Relaxed crystal structures

K4Zr5O12 (P-3m1), relaxed in HSE06:
{"group": "P-3m1", "cell": {"a": 5.817, "c": 10.447}, "sites": [["K", "2c", 0, 0, 0.321], ["K", "2d", "1/3", "2/3", 0.1121], ["Zr", "1a", 0, 0, 0], ["Zr", "2d", "1/3", "2/3", 0.4763], ["Zr", "2d", "1/3", "2/3", 0.7837], ["O", "6i", 0.1652, 0.8348, 0.8786], ["O", "6i", 0.4902, 0.5098, 0.6219]]}

K2ZrO3 (Pnma), relaxed in HSE06:
{"group": "Pnma", "cell": {"a": 5.885, "b": 10.498, "c": 6.998}, "sites": [["K", "8d", 0.2345, 0.0858, 0.1155], ["Zr", "4c", 0.2799, 0.25, 0.6595], ["O", "4c", 0.3406, 0.25, 0.3933], ["O", "8d", 0.0179, 0.1228, 0.7303]]}

Na2ZrO3 (C2/c), relaxed in HSE06:
{"group": "C2/c", "cell": {"a": 5.991, "b": 9.491, "c": 5.57, "beta": 113.74}, "sites": [["Na", "4e", 0, 0.2391, 0.25], ["Na", "4e", 0, 0.9215, 0.25], ["Zr", "4e", 0, 0.59, 0.25], ["O", "4c", 0.25, 0.25, 0], ["O", "8f", 0.199, 0.4318, 0.517]]}

ZrO2 (Pca21), relaxed in HSE06:
{"group": "Pca2_1", "cell": {"a": 5.268, "b": 5.058, "c": 5.084}, "sites": [["Zr", "4a", 0.0309, 0.2339, 0], ["O", "4a", 0.1358, 0.4339, 0.3548], ["O", "4a", 0.2286, 0.9651, 0.7505]]}
